Relaxed point defects in CdMg2TeSe2 (Cc)

Each is one defect in a periodic cell, named by the atoms that it adds and removes. Nearby atoms may have rearranged, and its site needn't be the most stable one. Unless it was free, the lattice is the bulk crystal's, which may come from another functional.

Cd in place of one Te atom (Cd9Mg16Se16Te7, charge -3, atomic moments summing to 0.3 μB), relaxed in r2SCAN+rVV10:
48
Lattice="-6.2483 -6.509 7.0773 6.2483 -6.509 -7.0773 8.7893 -6.509 7.0692" pbc="T T T"
Mg 8.716 -9.654 -3.613
Cd 4.958 -7.665 -3.309
Se 3.791 -9.959 -2.586
Se 7.559 -7.567 -2.614
Te 3.686 -5.33 -2.492
Cd 7.603 -11.805 -0.198
Mg 11.305 -9.952 -0.096
Mg 7.346 -7.549 -0.056
Mg 0.137 -3.481 -0.024
Cd 0.029 -11.817 0.137
Cd 2.286 -7.557 0.065
Mg 3.825 -9.784 0.19
Se 10.069 -11.958 0.899
Se 2.554 -11.941 0.92
Se 6.359 -9.714 0.888
Cd 3.77 -5.501 0.923
Se 2.463 -3.006 0.906
Cd 3.205 -8.134 2.628
Mg -1.26 -5.459 3.443
Cd 6.134 -14.196 3.459
Mg 9.944 -11.982 3.492
Mg 2.295 -11.873 3.48
Mg -1.2 -9.69 3.522
Mg 6.374 -9.583 3.473
Mg 6.185 -5.422 3.456
Mg 10.19 -16.062 3.574
Te 1.416 -5.604 4.132
Se 8.646 -14.091 4.258
Se 4.919 -16.382 4.395
Te 4.946 -11.809 4.368
Se 8.76 -9.894 4.449
Se 1.197 -9.789 4.383
Se -2.456 -7.576 4.382
Se 5.277 -7.54 4.527
Mg 8.478 -14.11 6.878
Mg 1.37 -9.829 6.91
Mg -2.685 -7.517 6.941
Mg 4.978 -7.551 7.039
Cd 4.962 -11.724 7.184
Te -0.048 -7.601 7.767
Te 3.757 -14.182 7.876
Se 7.482 -11.94 7.927
Se 7.394 -16.207 7.976
Se 0.32 -11.85 8.01
Se 3.718 -9.549 8.031
Te 7.563 -7.713 8.003
Cd 3.798 -14.218 10.682
Te 2.561 -11.813 11.481

One interstitial Cd atom (Cd17Mg32Se32Te16, charge +2), loosely relaxed in r2SCAN+rVV10:
97
Lattice="-4.9778 0 14.1506 7.5188 -13.018 -0.0041 7.5188 13.018 -0.0041" pbc="T T T"
Cd 3.812 -5.279 0.081
Cd 11.324 -5.303 0.071
Cd 7.572 1.216 0.071
Cd 7.562 -11.814 0.426
Te 10.008 -7.673 0.815
Te 6.263 -1.16 0.805
Te 13.751 -1.195 0.802
Te 10.012 5.358 0.784
Se 6.213 -9.629 0.91
Se 6.322 -5.427 0.916
Se 9.995 -3.153 0.892
Se 2.47 -3.139 0.913
Se 2.605 1.069 0.925
Se 10.097 1.07 0.884
Se 6.236 3.362 0.884
Se 6.324 7.574 0.897
Mg 9.87 1.06 3.429
Mg 6.35 3.447 3.444
Mg 6.37 -9.573 3.492
Mg 6.128 -5.442 3.472
Mg 2.602 -3.097 3.487
Mg 10.118 -3.126 3.457
Mg 2.412 1.066 3.499
Mg 6.132 7.563 3.451
Cd 6.324 -1.259 3.583
Cd 2.554 5.292 3.603
Cd 10.079 5.329 3.56
Cd 6.341 11.766 3.601
Te 8.756 -5.356 4.343
Te 12.518 1.148 4.258
Te 5.066 1.154 4.322
Te 8.753 7.678 4.341
Se 5.065 -7.586 4.44
Se 4.981 -3.373 4.446
Se 1.33 -1.068 4.436
Se 8.857 -1.088 4.396
Se 1.229 3.13 4.439
Se 8.747 3.157 4.363
Se 5.074 5.438 4.435
Se 4.982 9.647 4.438
Mg 8.6 -1.184 6.902
Mg 8.759 3.238 6.881
Cd 5.273 -11.824 7
Mg 4.919 -7.529 6.979
Mg 5.122 -3.454 7.009
Mg 1.166 -1.092 6.99
Mg 1.356 3.107 7.01
Mg 4.866 5.446 6.983
Mg 5.223 9.426 6.962
Cd 1.331 -5.279 7.122
Cd 8.812 -5.329 7.123
Cd 4.866 1.211 7.077
Te 7.502 -7.697 7.904
Te 3.782 -1.207 7.917
Te 11.327 -1.24 7.865
Se 7.6 1.063 7.926
Te 7.483 5.404 7.912
Se 3.724 -9.684 7.992
Se 3.829 -5.455 7.989
Se 7.497 -3.176 7.987
Se -0.008 -3.134 7.989
Se 0.148 1.053 8.007
Se 3.731 3.386 7.995
Se 3.813 7.576 7.982
Cd 10.117 1.057 8.833
Mg 3.644 7.555 10.549
Mg 3.64 -5.426 10.554
Mg 0.121 -3.103 10.571
Mg 7.601 -3.127 10.562
Mg -0.089 1.071 10.573
Mg 7.3 1.06 10.589
Mg 3.855 3.421 10.577
Mg 3.897 -9.521 10.686
Cd 3.815 -1.227 10.711
Cd 0.073 5.297 10.702
Cd 7.561 5.328 10.706
Cd 3.883 11.68 10.795
Te 6.26 -5.364 11.431
Te 2.53 1.161 11.428
Te 6.258 7.698 11.432
Se 2.561 -7.552 11.534
Se 2.49 -3.367 11.529
Se -1.146 -1.066 11.53
Se 6.351 -1.098 11.51
Se -1.256 3.13 11.53
Se 6.249 3.161 11.512
Se 2.587 5.434 11.517
Se 2.463 9.619 11.528
Te 10.015 1.138 11.589
Mg 2.411 -7.545 14.105
Mg 2.629 -3.421 14.107
Mg -1.341 -1.087 14.105
Mg 6.135 -1.075 14.074
Mg -1.126 3.113 14.112
Mg 6.367 3.099 14.095
Mg 2.4 5.441 14.078
Mg 2.643 9.571 14.115

One interstitial Mg atom (Cd16Mg33Se32Te16, charge +2), relaxed in r2SCAN+rVV10:
97
Lattice="-4.9778 0 14.1506 7.5188 -13.018 -0.0041 7.5188 13.018 -0.0041" pbc="T T T"
Cd 3.804 -5.28 0.092
Cd 11.316 -5.307 0.09
Cd 7.556 1.216 0.087
Cd 7.551 -11.819 0.376
Te 10.001 -7.677 0.833
Te 6.253 -1.164 0.817
Te 13.748 -1.201 0.814
Te 10.004 5.362 0.799
Se 6.211 -9.634 0.927
Se 6.309 -5.436 0.94
Se 9.98 -3.162 0.917
Se 2.46 -3.144 0.929
Se 2.588 1.065 0.946
Se 10.08 1.065 0.904
Se 6.223 3.363 0.907
Se 6.312 7.574 0.928
Mg 6.371 -9.581 3.51
Mg 6.116 -5.456 3.499
Mg 2.595 -3.097 3.503
Mg 10.108 -3.129 3.483
Mg 2.412 1.065 3.521
Mg 9.868 1.058 3.454
Mg 6.335 3.446 3.467
Mg 6.116 7.575 3.485
Cd 6.301 -1.261 3.597
Cd 2.55 5.287 3.626
Cd 10.076 5.341 3.575
Cd 6.345 11.764 3.613
Te 12.525 1.149 4.279
Te 8.746 -5.365 4.365
Se 8.837 -1.09 4.408
Te 5.059 1.155 4.363
Se 8.74 3.164 4.367
Te 8.745 7.683 4.359
Se 5.057 -7.602 4.478
Se 4.969 -3.385 4.468
Se 1.332 -1.068 4.461
Se 1.228 3.128 4.466
Se 5.067 5.442 4.459
Se 4.97 9.657 4.47
Mg 8.595 -1.189 6.918
Mg 8.75 3.256 6.881
Cd 5.289 -11.831 6.998
Mg 4.893 -7.572 7.022
Mg 5.114 -3.469 7.032
Mg 1.184 -1.087 7.018
Mg 1.384 3.102 7.033
Mg 4.869 5.462 7.01
Mg 5.176 9.494 7.01
Cd 1.318 -5.259 7.145
Cd 8.802 -5.348 7.147
Cd 4.953 1.208 7.128
Te 7.494 -7.719 7.924
Te 3.804 -1.2 7.932
Te 11.301 -1.169 7.897
Te 7.484 5.416 7.928
Se 3.691 -9.759 8.026
Se 3.821 -5.474 8.006
Se 7.492 -3.186 8.001
Se -0.02 -3.118 8.006
Se 0.158 1.058 8.022
Se 7.672 1.073 7.985
Se 3.758 3.381 8.012
Se 3.805 7.587 7.999
Mg 10.094 1.102 8.836
Mg 3.637 -5.429 10.572
Mg 0.114 -3.1 10.587
Mg 7.601 -3.126 10.578
Mg -0.095 1.068 10.588
Mg 7.299 1.059 10.641
Mg 3.854 3.423 10.595
Mg 3.639 7.558 10.565
Mg 3.902 -9.521 10.713
Cd 3.806 -1.229 10.73
Cd 0.074 5.3 10.721
Cd 7.561 5.325 10.722
Cd 3.872 11.696 10.797
Te 6.258 -5.365 11.449
Te 2.526 1.161 11.446
Te 6.255 7.694 11.448
Se 2.483 -3.372 11.547
Se 6.34 -1.105 11.539
Se 6.243 3.167 11.542
Se 2.586 5.436 11.54
Se 2.464 9.622 11.542
Se 2.56 -7.552 11.555
Se -1.153 -1.067 11.55
Te 10.019 1.144 11.555
Se -1.249 3.135 11.552
Mg 2.399 -7.553 14.125
Mg 2.616 -3.431 14.128
Mg -1.355 -1.086 14.125
Mg 6.128 -1.084 14.106
Mg -1.137 3.102 14.135
Mg 6.36 3.097 14.126
Mg 2.388 5.444 14.105
Mg 2.632 9.567 14.129
